Relaxed surfaces of SLa2Ni2 (R-3m)

Miller indices refer to the conventional cell with roughly a = 4.1 Å, c = 21.8 Å. A slab's termination, or an adsorbate's site, needn't be the most stable one. Unless it was free, the lattice is the bulk crystal's, which may come from another functional.

A (01-15) slab (6 La, 6 Ni and 3 S atoms), relaxed in RPBE:
15
Lattice="4.1189 0 0 2.0594 9.8281 0 0 0 22.217" pbc="T T F"
Ni 4.119 3.409 8.115
La 2.059 5.452 8.196
S 4.119 7.674 8.189
La 4.119 0.16 8.519
Ni 2.059 2.332 8.717
Ni 2.059 1.03 10.697
La 4.119 3.25 10.897
S 2.059 5.513 11.109
La 4.119 7.775 11.32
Ni 4.119 0.168 11.52
Ni 2.059 8.693 13.5
La 2.059 1.037 13.698
S 4.119 3.351 14.028
La 2.059 5.573 14.021
Ni 4.119 7.616 14.102

A (01-15) slab with N added as an adsorbate (12 La, 1 N, 12 Ni and 6 S atoms), relaxed in RPBE with the first 16 atoms held:
31
Lattice="8.2378 0 0 2.0594 9.8281 0 0 0 22.217" pbc="T T F"
Ni 4.119 3.409 6.865
Ni 8.238 3.409 6.865
La 2.059 5.452 6.946
La 6.178 5.452 6.946
S 4.119 7.674 6.939
S 8.238 7.674 6.939
La 4.119 0.16 7.269
La 8.238 0.16 7.269
Ni 2.059 2.332 7.467
Ni 6.178 2.332 7.467
Ni 2.059 1.03 9.447
Ni 6.178 1.03 9.447
La 4.119 3.25 9.647
La 8.238 3.25 9.647
S 2.059 5.513 9.859
S 6.178 5.513 9.859
La 8.238 7.726 10.069
La 4.118 7.779 10.095
Ni 4.129 0.159 10.194
Ni 8.227 0.188 10.217
Ni 2.021 8.722 12.163
Ni 6.212 8.73 12.164
La 2.036 1.107 12.44
La 6.193 0.98 12.474
S 4.145 3.149 12.675
Ni 8.235 7.725 12.818
S 8.215 3.209 12.91
Ni 4.12 7.942 12.907
La 2.152 5.475 12.953
La 6.082 5.471 12.951
N 4.113 6.258 13.58

A (01-15) slab with N added as an adsorbate (12 La, 1 N, 12 Ni and 6 S atoms), relaxed in RPBE with the first 16 atoms held:
31
Lattice="8.2378 0 0 2.0594 9.8281 0 0 0 22.217" pbc="T T F"
Ni 4.119 3.409 6.865
Ni 8.238 3.409 6.865
La 2.059 5.452 6.946
La 6.178 5.452 6.946
S 4.119 7.674 6.939
S 8.238 7.674 6.939
La 4.119 0.16 7.269
La 8.238 0.16 7.269
Ni 2.059 2.332 7.467
Ni 6.178 2.332 7.467
Ni 2.059 1.03 9.447
Ni 6.178 1.03 9.447
La 4.119 3.25 9.647
La 8.238 3.25 9.647
S 2.059 5.513 9.859
S 6.178 5.513 9.859
Ni 8.235 0.264 10.148
La 4.128 7.778 10.078
La 8.232 7.781 10.085
Ni 4.122 0.124 10.35
Ni 2.066 8.907 12.127
Ni 6.184 8.43 12.347
La 2.089 0.983 12.464
La 6.168 1.012 12.486
S 8.179 3.248 12.812
S 4.18 3.265 12.818
La 2.056 5.295 12.793
La 6.182 5.602 12.782
Ni 3.969 7.68 13.044
Ni 8.397 7.681 13.051
N 2.065 7.53 13.317
